Relaxed structures from a DFT study of these cases:
- an O vacancy with added H near the interface of La-doped HfO2/SiO2 on Si(001)
- an O vacancy near the interface of La-doped HfO2/SiO2 on Si(001)

They can include metastable forms and reference structures, such as a clean host or a free molecule. Learned potentials proposed many of the starting structures, and made any amorphous part.

A periodic cell (H5Hf29La4O128Si122, charge -1), relaxed in r2SCAN:
288
Lattice="10.8885 0 0 0 10.8885 0 -0.2157 0.2866 38.3443" pbc="T T T"
Si 7.354 1.489 0.13
Si 6.432 6.612 0.32
Si 3.549 9.474 0.284
Si 9.247 3.978 0.443
Si 1.634 7.002 0.44
Si 4.301 4.346 0.485
Si 9.948 10.032 0.499
Si 0.686 0.955 0.599
Si 5.525 2.62 1.479
Si 5.313 8.327 1.515
Si 8.012 5.51 1.697
Si -0.01 8.204 1.65
Si 2.493 0.031 1.773
Si 8.248 0.09 1.792
Si 10.751 2.782 1.8
Si 2.773 5.515 1.833
Si 4.029 1.417 2.925
Si 6.716 4.055 3.023
Si 9.438 6.879 2.984
Si 6.723 9.6 2.952
Si 1.309 4.144 3.064
Si 4.074 6.977 3.091
Si 9.436 1.49 3.235
Si 1.248 9.531 3.166
Si 5.355 0.061 4.34
Si 2.689 2.767 4.372
Si 5.391 5.5 4.376
Si 10.799 5.521 4.378
Si 8.075 8.235 4.351
Si 10.804 0.057 4.49
Si 8.04 2.82 4.514
Si 2.659 8.227 4.486
Si 4.003 4.16 5.743
Si 6.758 6.852 5.75
Si 1.326 1.42 5.786
Si 6.673 1.409 5.785
Si 9.455 4.184 5.791
Si 1.267 6.853 5.784
Si 4.028 9.615 5.779
Si 9.411 9.578 5.774
Si 5.334 2.798 7.133
Si 10.817 2.795 7.118
Si 2.634 5.489 7.124
Si 5.38 8.22 7.108
Si 10.796 8.235 7.129
Si 8.061 10.938 7.125
Si 2.67 0.064 7.16
Si 8.105 5.529 7.159
Si 3.993 1.446 8.521
Si 9.433 1.421 8.468
Si 1.278 4.144 8.494
Si 6.72 4.147 8.491
Si 4.003 6.863 8.472
Si 9.456 6.894 8.515
Si 1.282 9.586 8.501
Si 6.719 9.586 8.492
Si 5.381 0.085 9.847
Si 10.817 0.096 9.84
Si 8.051 2.752 9.849
Si 10.823 5.522 9.847
Si 2.606 2.783 9.869
Si 5.357 5.511 9.851
Si 2.644 8.203 9.857
Si 8.079 8.244 9.859
Si 9.447 4.124 11.138
Si 3.983 4.134 11.199
Si 6.724 6.873 11.214
Si 4.019 9.608 11.167
Si 9.435 9.643 11.178
Si 1.258 1.446 11.264
Si 6.685 1.428 11.289
Si 1.299 6.837 11.255
Si 8.082 5.428 12.495
Si 5.374 8.281 12.546
Si 10.794 8.278 12.499
Si 2.687 10.955 12.55
Si 5.243 2.78 12.642
Si 10.75 2.841 12.6
Si 2.654 5.42 12.628
Si 8.115 10.976 12.612
Si 9.464 6.821 13.761
Si 6.676 4.148 13.909
Si 4.03 6.881 13.865
Si 1.275 9.641 13.854
Si 9.406 1.509 14.011
Si 6.749 9.612 13.959
Si 3.879 1.417 14.104
Si 1.274 4.058 14.071
Si 0.292 0.462 15.107
Si 0.206 5.845 15.147
Si 7.918 7.912 15.104
Si 2.457 8.06 15.116
Si 5.608 5.786 15.206
Si 5.593 0.298 15.293
Si 7.747 2.624 15.339
Si 1.957 2.176 15.44
O 1.329 6.963 15.562
O 6.771 6.875 15.656
O 6.674 1.446 15.76
H 5.001 5.217 16.435
O 8.86 8.366 16.358
H 10.775 10.839 16.432
O 3.143 8.607 16.487
O 10.461 5.429 16.581
O 5.02 10.479 16.648
O 8.182 3.421 16.694
O 1.995 2.376 17.1
Si 3.756 9.795 17.386
O 2.611 10.864 17.682
Si 8.88 8.32 17.966
Si 8.091 3.978 18.218
Si 10.491 5.63 18.171
Si 1.878 1.272 18.335
O 7.196 5.326 18.339
O 9.411 9.754 18.428
O 7.394 7.981 18.487
O 0.327 0.842 18.61
O 9.857 7.11 18.557
O 9.579 4.41 18.712
O 1.083 5.592 18.811
O 4.267 9.171 18.78
O 7.444 2.818 19.108
O 5.147 6.719 19.079
Si 6.77 6.642 19.198
Si 10.265 10.701 19.441
O 2.548 1.706 19.73
Si 4.234 7.867 19.764
O 5.688 0.984 19.917
O 2.757 7.244 20.03
Si 2.012 5.797 20.13
O 3.189 4.695 20.198
O 0.294 9.6 20.241
Si 6.51 2.301 20.321
O 9.305 0.598 20.433
O 5.539 3.575 20.724
O 7.24 6.678 20.732
O 2.837 9.924 20.886
O 5.065 8.485 21.027
Hf 4.712 10.621 21.118
O 0.572 3.135 21.218
Si 4.242 4.325 21.379
O 1.007 5.692 21.419
O 9.436 5.001 21.547
La 9.886 7.415 21.507
Si 1.366 9.814 21.487
O 8.383 9.187 21.57
Hf 2.091 1.987 21.693
O 7.409 2.103 21.655
Si -0.01 4.422 21.966
Hf 8.287 0.265 22.11
O 4.917 5.578 22.141
O 1.016 0.347 22.218
Hf 6.745 8.271 22.325
O 3.904 0.992 22.352
O 1.038 8.59 22.433
O 6.25 10.412 22.436
O 3.41 3.456 22.451
La 7.316 4.569 22.604
O 7.812 6.801 23.132
O 9.55 0.537 23.526
O -0.062 4.126 23.535
O 2.63 6.856 23.665
O 10.194 7.417 23.735
O 5.271 8.139 23.821
O 1.917 1.983 23.949
Hf 4.451 6.388 23.982
O 5.766 2.644 24.113
Hf 3.966 1.843 24.248
O 7.57 9.122 24.279
Hf 0.383 0.809 24.495
O 6.199 5.202 24.534
Hf 1.125 7.896 24.456
Hf 8.626 7.48 24.979
O 1.327 9.992 24.971
O 4.141 10.888 25.02
Hf 5.883 9.811 25.179
O 0.787 6.067 25.414
Hf 10.701 4.322 25.526
O 8.961 5.496 25.555
O 10.347 2.157 25.706
Hf 5.957 3.726 25.869
O 4.169 5.839 25.918
O 4.18 2.67 26.227
O 2.255 7.979 26.222
O 9.886 8.471 26.186
O 7.695 3.114 26.53
O 4.834 8.73 26.469
Hf 2.821 9.846 26.58
O 6.702 10.911 26.596
O 1.463 3.986 26.689
Hf 2.292 5.954 26.823
O 7.435 7.428 26.772
O 1.828 0.742 27.063
Hf 5.421 6.97 27.331
O 6.233 5.099 27.418
Hf 9.254 2.046 27.508
Hf 8.273 5.411 27.533
O 9.929 4.152 27.555
O 9.731 10.946 27.699
Hf 3.299 1.873 27.931
Hf 9.103 8.775 27.984
O 4.183 10.824 27.97
H 2.614 4.875 28.291
O 0.881 6.328 28.296
O 3.689 6.674 28.306
Hf 6.273 0.307 28.52
O 1.97 9.401 28.503
O -0.006 2.176 28.736
O 9.128 6.804 28.689
Hf 0.914 4.196 28.76
O 7.689 1.751 28.968
O 7.504 9.566 29.012
Hf 0.511 11.083 28.992
O 5.128 2.056 29.084
O 2.561 3.12 29.284
O 5.865 7.223 29.31
O 8.031 4.599 29.415
O 10.508 9.145 29.368
O 2.392 0.79 29.707
Hf 1.261 7.697 29.734
Hf 3.41 9.976 30.017
Hf 6.729 3.258 30.146
Hf 4.206 6.203 30.208
O 5.394 10.212 30.17
O 5.13 4.423 30.419
O 3.24 8.014 30.394
O 2.156 5.569 30.579
O -0.072 4.559 30.654
Hf 6.56 8.592 30.668
Hf 9.124 5.861 30.76
O -0.137 7.092 30.943
O 8.202 7.636 30.929
O -0.046 0.553 31.015
La 3.614 2.276 31.221
O 1.337 9.208 31.364
O 6.121 2.009 31.703
Si 1.342 4.625 31.726
O 1.225 2.878 31.824
O 7.891 4.23 31.835
O 5.289 7.29 31.792
La 9.892 8.986 31.922
O 3.447 10.732 31.93
Si 0.069 1.731 32.109
O 9.443 2.244 32.274
O 3.051 4.374 32.466
O 7.279 9.602 32.477
O 9.314 6.487 32.891
Si 8.539 3.346 33.032
O 0.771 5.273 33.094
Hf 2.332 9.55 33.08
Si 6.066 1.968 33.325
Si 4.733 7.359 33.331
O 3.186 7.796 33.369
O 0.53 1.201 33.608
O 4.833 3.01 33.685
Si 4.005 4.446 33.769
Si 10.231 5.571 33.806
O 4.901 5.807 33.845
O 5.816 0.461 33.865
O 7.426 2.576 33.933
Si 6.507 9.849 33.88
O 0.326 9.606 33.958
O 9.465 4.155 34.065
O 5.545 8.542 34.108
O 3.074 10.596 34.644
Si 0.07 11.01 34.752
O 3.17 4.439 35.132
O 7.411 9.852 35.247
O 9.453 0.502 35.254
O 10.56 6.141 35.287
Si 2.627 0.385 35.999
O 2.774 2.003 36.022
O 1.005 11.015 36.084
Si 8.274 10.799 36.222
Si 2.499 3.562 36.285
O 0.944 4.02 36.383
Si 0.097 5.387 36.636
O 7.287 0.971 37.022
O 3.474 10.648 37.262
H 6.858 7.425 37.434
O 9.057 9.947 37.377
O 9.676 4.998 37.495
O 0.949 6.466 37.477
H 0.839 1.795 37.636
O 3.199 3.943 37.678
O 8.013 3.124 38.208
O 5.106 5.759 38.203
O 2.412 8.465 38.233

A periodic cell (H5Hf29La4O128Si122, charge -1), relaxed in r2SCAN:
288
Lattice="10.8885 0 0 0 10.8885 0 -0.2157 0.2866 38.3443" pbc="T T T"
Si 7.375 1.464 0.135
Si 6.427 6.573 0.32
Si 3.571 9.456 0.295
Si 9.262 3.947 0.476
Si 4.305 4.312 0.524
Si 1.663 6.984 0.468
Si 9.976 10.015 0.507
Si 0.705 0.939 0.608
Si 5.548 2.594 1.496
Si 5.328 8.3 1.521
Si 8.016 5.487 1.703
Si 0.005 8.183 1.658
Si 2.512 0.015 1.778
Si 8.266 0.064 1.795
Si 10.767 2.755 1.822
Si 2.791 5.499 1.867
Si 4.043 1.399 2.935
Si 6.729 4.035 3.036
Si 9.445 6.86 2.985
Si 6.736 9.578 2.954
Si 1.318 4.127 3.081
Si 4.092 6.964 3.11
Si 9.446 1.464 3.247
Si 1.262 9.515 3.171
Si 5.366 0.04 4.344
Si 2.7 2.748 4.381
Si 5.404 5.481 4.388
Si 10.804 5.504 4.383
Si 8.086 8.216 4.355
Si 10.816 0.035 4.498
Si 8.052 2.8 4.523
Si 2.67 8.213 4.496
Si 4.01 4.144 5.749
Si 1.334 1.403 5.79
Si 6.68 1.391 5.789
Si 9.463 4.168 5.797
Si 1.272 6.838 5.787
Si 6.769 6.836 5.755
Si 4.037 9.601 5.785
Si 9.418 9.559 5.778
Si 5.339 2.781 7.135
Si 10.824 2.779 7.119
Si 2.638 5.473 7.125
Si 5.388 8.204 7.11
Si 10.801 8.218 7.132
Si 8.068 10.92 7.126
Si 8.112 5.513 7.163
Si 2.677 10.938 7.163
Si 3.996 1.432 8.522
Si 9.436 1.408 8.465
Si 1.282 4.129 8.494
Si 6.722 4.133 8.49
Si 4.006 6.849 8.469
Si 9.46 6.879 8.518
Si 1.285 9.572 8.5
Si 6.724 9.571 8.493
Si 10.82 0.084 9.835
Si 8.053 2.737 9.843
Si 5.356 5.498 9.847
Si 10.826 5.507 9.845
Si 5.384 10.958 9.844
Si 2.608 2.769 9.869
Si 2.646 8.19 9.852
Si 8.082 8.23 9.859
Si 9.447 4.11 11.129
Si 3.981 4.124 11.194
Si 1.301 6.825 11.248
Si 6.72 6.862 11.209
Si 4.017 9.595 11.162
Si 9.436 9.635 11.171
Si 1.257 1.432 11.262
Si 6.685 1.417 11.281
Si 8.079 5.414 12.48
Si 5.367 8.268 12.541
Si 10.799 8.272 12.486
Si 2.687 10.941 12.547
Si 5.241 2.77 12.631
Si 10.746 2.828 12.592
Si 2.65 5.408 12.623
Si 8.112 10.966 12.603
Si 9.458 6.819 13.732
Si 6.674 4.137 13.895
Si 4.024 6.868 13.863
Si 1.278 9.626 13.854
Si 6.738 9.608 13.945
Si 9.401 1.497 14.002
Si 3.874 1.414 14.092
Si 1.263 4.051 14.06
Si 0.287 0.451 15.095
Si 0.186 5.841 15.123
Si 7.911 7.906 15.076
Si 2.451 8.039 15.121
Si 5.607 5.773 15.195
Si 5.587 0.297 15.282
Si 7.745 2.618 15.327
Si 1.946 2.169 15.423
O 1.316 6.946 15.558
O 6.77 6.866 15.63
O 6.671 1.441 15.752
O 8.858 8.369 16.321
H 5.005 5.203 16.425
H 10.771 10.832 16.421
O 10.396 5.436 16.538
O 3.143 8.576 16.497
O 4.999 10.474 16.626
O 8.187 3.433 16.666
O 1.974 2.37 17.079
Si 3.735 9.796 17.367
O 2.572 10.851 17.639
Si 8.858 8.339 17.93
Si 10.453 5.648 18.127
Si 8.071 3.998 18.188
Si 1.849 1.262 18.311
O 7.175 5.345 18.29
O 7.369 7.998 18.438
O 9.378 9.778 18.38
O 9.836 7.131 18.523
O 0.296 0.847 18.589
O 9.549 4.444 18.708
O 1.055 5.588 18.728
O 4.256 9.211 18.785
O 5.127 6.738 19.019
O 7.436 2.833 19.067
Si 6.751 6.658 19.159
Si 10.221 10.712 19.416
O 2.539 1.682 19.694
Si 4.195 7.854 19.727
O 5.581 1.09 19.778
O 2.712 7.237 19.936
Si 1.975 5.791 20.047
O 3.143 4.681 20.106
O 0.234 9.601 20.217
Si 6.462 2.337 20.258
O 9.247 0.603 20.396
O 5.563 3.676 20.667
O 7.232 6.699 20.689
O 2.766 9.871 20.85
Hf 4.65 10.618 20.912
O 4.986 8.457 21.007
O 0.562 3.162 21.232
Si 4.223 4.388 21.29
O 0.977 5.72 21.345
La 9.835 7.409 21.454
O 8.386 9.165 21.544
Si 1.303 9.847 21.464
O 7.333 2.095 21.602
Hf 2.117 2.03 21.67
O 9.41 4.98 21.68
Si 0.008 4.453 21.988
O 4.795 5.705 22.023
Hf 8.239 0.26 22.077
O 0.979 0.405 22.149
O 6.227 10.418 22.133
O 3.896 0.957 22.212
Hf 6.674 8.324 22.28
O 3.473 3.469 22.37
O 0.916 8.687 22.473
La 7.207 4.543 22.628
O 7.65 6.798 23.162
O 9.523 0.641 23.477
O 0.126 4.22 23.572
O 10.113 7.39 23.683
O 2.506 7.013 23.791
O 2.001 1.961 23.86
Hf 4.341 6.451 23.916
O 5.264 8.161 23.869
O 7.556 9.268 24.105
Hf 4.101 1.654 24.154
O 5.894 2.459 24.209
Hf 0.379 0.922 24.386
O 5.867 5.05 24.428
Hf 0.953 8.06 24.501
Hf 8.534 7.547 24.892
O 1.307 10.143 24.973
O 4.262 10.756 25.047
Hf 6.018 9.614 25.425
Hf 10.716 4.426 25.518
O 8.918 5.555 25.549
O 0.665 6.216 25.502
O 10.369 2.262 25.675
Hf 5.81 3.666 25.931
O 4.067 6.067 25.897
O 3.979 2.548 25.973
O 9.848 8.608 26.01
O 2.06 8.134 26.335
O 7.054 7.988 26.403
O 7.615 3.125 26.625
Hf 2.831 10.001 26.562
O 4.598 8.792 26.693
O 6.829 10.898 26.727
O 1.516 4.185 26.785
Hf 2.228 6.145 26.788
O 6.391 5.377 27.076
O 1.89 0.888 27.167
Hf 5.315 7.026 27.336
Hf 9.215 2.079 27.438
O 9.926 4.136 27.535
Hf 8.303 5.363 27.542
O 9.815 11.035 27.615
H 4.926 3.579 27.701
Hf 9.122 8.995 27.85
Hf 3.498 2.106 27.93
O 4.258 10.999 27.995
O 3.702 6.178 28.341
O 9.006 7.023 28.263
O 1.027 6.216 28.459
O 1.998 9.54 28.534
Hf 6.334 0.348 28.625
O -0.074 2.232 28.79
Hf 0.786 4.111 28.794
Hf 0.613 0.291 28.918
O 7.745 1.81 29.028
O 7.607 9.633 29.121
O 2.605 3.435 29.188
O 5.813 7.258 29.288
O 10.547 9.213 29.274
O 5.168 2.006 29.374
O 8.032 4.713 29.495
O 2.458 0.97 29.721
Hf 1.272 7.783 29.763
Hf 3.467 10.087 29.958
Hf 6.774 3.265 30.246
O 3.31 8.081 30.173
O 5.439 10.193 30.199
Hf 4.198 6.174 30.265
O 5.194 4.444 30.567
Hf 6.573 8.558 30.649
O 0.011 4.604 30.698
O 2.246 5.747 30.857
O 10.677 7.128 30.879
O 8.193 7.535 30.89
O 0.061 0.54 31.021
Hf 9.137 5.811 30.961
La 3.671 2.291 31.284
O 1.338 9.109 31.398
O 6.196 2.006 31.796
O 1.259 2.892 31.817
Si 1.419 4.652 31.818
O 5.288 7.323 31.811
La 9.873 9.072 31.814
O 7.97 4.152 31.927
O 3.425 10.733 31.911
Si 0.152 1.711 32.127
O 9.508 2.173 32.334
O 7.315 9.555 32.484
O 3.057 4.292 32.599
O 9.312 6.407 32.964
Si 8.61 3.254 33.126
Hf 2.34 9.55 33.086
O 0.787 5.258 33.177
Si 6.12 1.94 33.407
Si 4.754 7.364 33.353
O 3.21 7.811 33.388
O 0.624 1.201 33.631
O 4.908 3.002 33.773
O 5.847 0.42 33.897
Si 4.062 4.427 33.855
Si 10.252 5.522 33.895
O 4.926 5.809 33.858
O 0.307 9.619 33.915
Si 6.554 9.814 33.895
O 7.494 2.502 34.031
O 9.526 4.085 34.149
O 5.585 8.52 34.147
O 3.104 10.577 34.648
Si 0.1 11.006 34.751
O 7.482 9.83 35.243
O 9.493 0.524 35.26
O 3.283 4.441 35.252
O 10.552 6.135 35.355
Si 2.654 0.359 36.007
O 2.792 1.981 36.026
O 1.034 10.971 36.085
Si 8.319 10.795 36.223
Si 2.529 3.534 36.332
O 0.975 4.006 36.365
Si 0.131 5.361 36.682
O 7.314 0.952 37.022
O 3.5 10.625 37.268
H 6.848 7.379 37.429
O 9.103 9.942 37.373
O 9.72 4.964 37.543
O 1.002 6.429 37.508
H 0.84 1.773 37.636
O 3.16 3.871 37.769
O 8.033 3.1 38.216
O 5.096 5.721 38.206
O 2.43 8.45 38.246

A periodic cell (H5Hf29La4O128Si122, net moment 1 μB), relaxed in r2SCAN:
288
Lattice="10.8885 0 0 0 10.8885 0 -0.2157 0.2866 38.3443" pbc="T T T"
Si 7.337 1.517 0.168
Si 6.431 6.614 0.347
Si 3.557 9.487 0.311
Si 9.24 3.977 0.481
Si 4.303 4.368 0.516
Si 1.639 7.038 0.466
Si 9.951 10.056 0.524
Si 0.693 0.969 0.636
Si 5.522 2.641 1.507
Si 5.32 8.336 1.532
Si 8.011 5.516 1.721
Si 10.875 8.222 1.666
Si 2.506 0.043 1.795
Si 8.244 0.105 1.804
Si 10.755 2.797 1.826
Si 2.77 5.537 1.848
Si 4.04 1.425 2.952
Si 9.444 6.886 3.002
Si 6.729 9.609 2.971
Si 6.723 4.065 3.053
Si 1.317 4.159 3.087
Si 4.081 6.988 3.112
Si 1.257 9.538 3.185
Si 9.441 1.497 3.257
Si 5.367 0.07 4.359
Si 2.699 2.778 4.388
Si 5.398 5.51 4.392
Si 10.808 5.533 4.394
Si 8.086 8.244 4.365
Si 10.815 0.065 4.499
Si 8.048 2.828 4.532
Si 2.67 8.235 4.502
Si 1.335 1.429 5.799
Si 6.685 1.417 5.806
Si 4.015 4.169 5.76
Si 9.466 4.194 5.807
Si 1.279 6.862 5.802
Si 6.77 6.862 5.764
Si 4.038 9.623 5.796
Si 9.425 9.586 5.787
Si 8.077 0.057 7.133
Si 5.347 2.808 7.143
Si 10.831 2.804 7.125
Si 2.647 5.497 7.133
Si 5.394 8.229 7.117
Si 10.81 8.245 7.138
Si 2.682 0.075 7.168
Si 8.118 5.54 7.168
Si 9.45 1.43 8.475
Si 4.008 1.453 8.53
Si 1.295 4.149 8.503
Si 6.737 4.155 8.499
Si 4.02 6.871 8.478
Si 9.473 6.901 8.524
Si 1.299 9.593 8.51
Si 6.738 9.591 8.501
Si -0.05 0.109 9.84
Si 5.401 0.092 9.845
Si 8.068 2.758 9.847
Si -0.043 5.531 9.846
Si 2.623 2.787 9.872
Si 5.378 5.523 9.851
Si 2.662 8.209 9.854
Si 8.099 8.251 9.861
Si 9.469 4.131 11.131
Si 4.005 4.14 11.194
Si 6.745 6.882 11.217
Si 4.039 9.611 11.165
Si 9.459 9.651 11.176
Si 6.706 1.434 11.287
Si 1.278 1.452 11.272
Si 1.324 6.843 11.256
Si 8.107 5.435 12.479
Si -0.06 8.292 12.49
Si 5.394 8.288 12.539
Si 2.711 10.959 12.543
Si 5.269 2.788 12.629
Si 10.773 2.85 12.588
Si 2.679 5.426 12.618
Si 8.134 10.981 12.6
Si 9.492 6.835 13.741
Si 6.707 4.154 13.897
Si 4.06 6.881 13.863
Si 1.317 9.636 13.864
Si 9.431 1.512 13.994
Si 6.769 9.618 13.953
Si 3.906 1.425 14.087
Si 1.301 4.063 14.058
Si 0.323 0.473 15.086
Si 0.237 5.86 15.111
Si 7.939 7.913 15.079
Si 2.49 8.044 15.124
Si 5.648 5.791 15.193
Si 5.62 0.312 15.277
Si 7.773 2.616 15.307
Si 1.989 2.175 15.402
O 1.353 6.962 15.604
O 6.812 6.874 15.685
O 6.699 1.454 15.784
H 5.046 5.221 16.429
O 8.876 8.378 16.36
H -0.077 10.873 16.428
O 3.19 8.565 16.526
O 10.453 5.447 16.552
O 8.229 3.407 16.686
O 5.038 10.503 16.657
O 2.039 2.347 17.098
Si 3.798 9.782 17.372
O 2.627 10.804 17.745
Si 8.915 8.318 17.946
Si 10.522 5.636 18.124
Si 8.161 3.96 18.188
Si 1.916 1.252 18.304
O 7.256 5.3 18.383
O 7.445 7.984 18.534
O 9.437 9.74 18.471
O 9.891 7.112 18.576
O 0.37 0.842 18.672
O 9.636 4.417 18.719
O 1.116 5.604 18.776
O 4.337 9.19 18.808
O 7.543 2.806 19.125
O 5.205 6.694 19.091
Si 6.828 6.628 19.192
Si 10.3 10.691 19.451
O 2.594 1.689 19.722
Si 4.286 7.849 19.735
O 5.735 0.976 19.898
O 2.814 7.223 20.018
O 3.2 4.647 20.143
Si 2.056 5.784 20.069
Si 6.569 2.285 20.286
O 0.306 9.58 20.291
O 9.347 0.572 20.477
O 5.595 3.573 20.68
O 7.29 6.673 20.754
O 2.86 9.9 20.899
O 5.097 8.453 21.034
Hf 4.747 10.578 21.037
O 0.596 3.114 21.266
Si 4.27 4.298 21.305
O 1.068 5.689 21.388
La 9.944 7.429 21.418
Si 1.399 9.796 21.509
Hf 2.137 1.961 21.638
O 9.503 5.023 21.609
O 7.434 2.102 21.657
O 8.458 9.167 21.676
Si 0.071 4.442 21.972
Hf 8.331 0.281 22.134
O 4.902 5.585 22.058
O 1.072 0.325 22.266
O 3.938 0.93 22.327
Hf 6.77 8.276 22.311
O 3.486 3.405 22.401
La 7.33 4.603 22.444
O 6.291 10.382 22.385
O 1.081 8.561 22.458
O 7.753 6.777 23.196
O 9.598 0.562 23.569
O 0.075 4.192 23.562
O 2.613 6.785 23.74
O 10.2 7.399 23.738
O 5.269 8.129 23.836
O 1.969 1.996 23.946
Hf 4.471 6.361 23.91
Hf 4.005 1.75 24.179
O 5.855 2.431 24.154
O 6.118 5.067 24.436
O 7.567 9.101 24.369
Hf 0.469 0.802 24.486
Hf 1.12 7.874 24.451
Hf 8.641 7.456 24.958
O 1.327 9.926 24.959
O 4.117 10.807 25.018
Hf 5.853 9.742 25.22
Hf -0.144 4.303 25.511
O 0.767 6.068 25.506
O 8.983 5.443 25.552
O 10.39 2.165 25.714
Hf 6.001 3.621 25.784
O 4.189 5.936 25.878
O 4.194 2.699 26.18
O 2.245 7.959 26.314
O 9.865 8.434 26.252
O 7.724 3.024 26.527
O 4.844 8.699 26.581
Hf 2.769 9.895 26.55
O 6.651 10.93 26.613
O 1.867 0.883 26.76
O 1.575 4.002 26.808
Hf 2.336 5.964 26.782
O 7.445 7.365 26.834
O 6.297 5.039 27.346
Hf 9.227 1.978 27.411
Hf 5.412 6.876 27.355
O 9.93 4.102 27.526
Hf 8.292 5.395 27.513
O 9.692 10.9 27.719
Hf 3.174 1.984 27.802
O 4.062 10.917 27.943
Hf 9.002 8.747 27.988
O 3.813 5.935 28.318
O 1.101 6.141 28.415
O 1.707 9.583 28.425
Hf 6.145 0.32 28.494
O 9.226 6.768 28.695
O -0.113 2.145 28.795
Hf 0.709 4.068 28.792
O 7.681 1.692 28.996
O 5.116 2.146 29.031
O 7.404 9.592 29.008
Hf 0.343 11.052 29.138
O 2.568 3.399 29.177
O 5.759 7.269 29.31
H 4.68 4.142 29.404
O 8.06 4.573 29.41
O 10.328 9.154 29.489
O 2.276 0.932 29.593
Hf 1.096 7.757 29.688
O 3.194 8.034 29.731
Hf 3.226 10.05 29.981
Hf 6.832 3.147 30.112
O 5.237 10.225 30.139
O 5.093 4.415 30.249
Hf 4.061 6.328 30.257
O -0.031 4.639 30.642
Hf 6.479 8.658 30.641
Hf 9.082 5.879 30.797
O 2.156 5.856 30.853
O 8.084 7.594 30.907
O 10.692 7.145 31.016
O -0.069 0.516 31.149
La 3.557 2.268 31.203
O 1.527 9.211 31.195
O 6.085 2.022 31.667
O 1.188 2.904 31.756
O 7.835 4.245 31.825
Si 1.352 4.692 31.789
O 5.092 7.473 31.754
O 3.334 10.881 31.878
La 9.752 8.936 32.04
Si 0.047 1.779 32.165
O 9.424 2.324 32.227
O 3.005 4.321 32.457
O 7.246 9.598 32.465
O 9.271 6.501 32.915
Si 8.492 3.37 33.041
O 0.702 5.243 33.149
Hf 2.279 9.682 33.106
Si 6.027 1.969 33.302
Si 4.63 7.442 33.339
O 3.094 7.913 33.38
O 4.816 3.039 33.622
O 0.506 1.326 33.668
O 4.811 5.856 33.717
O 5.76 0.458 33.803
Si 3.965 4.456 33.771
O 7.393 2.552 33.898
Si 10.173 5.586 33.875
O 0.296 9.727 33.869
Si 6.486 9.867 33.895
O 9.375 4.184 34.089
O 5.507 8.568 34.105
O 3.05 10.662 34.627
Si 0.031 11.094 34.781
O 3.178 4.461 35.136
O 9.406 0.541 35.229
O 7.409 9.893 35.222
O 10.502 6.176 35.324
Si 2.615 0.42 36.034
O 2.74 2.038 35.979
O 0.992 11.012 36.067
Si 2.485 3.594 36.316
O 0.939 4.077 36.342
Si 8.249 10.836 36.262
Si 0.085 5.426 36.69
O 7.247 0.994 37.018
O 3.468 10.657 37.245
O 9.075 9.984 37.359
O 9.673 5.003 37.519
O 0.956 6.514 37.471
H 6.858 7.42 37.453
H 0.856 1.799 37.664
O 3.207 3.959 37.679
O 8.028 3.123 38.192
O 5.104 5.767 38.193
O 2.41 8.495 38.217
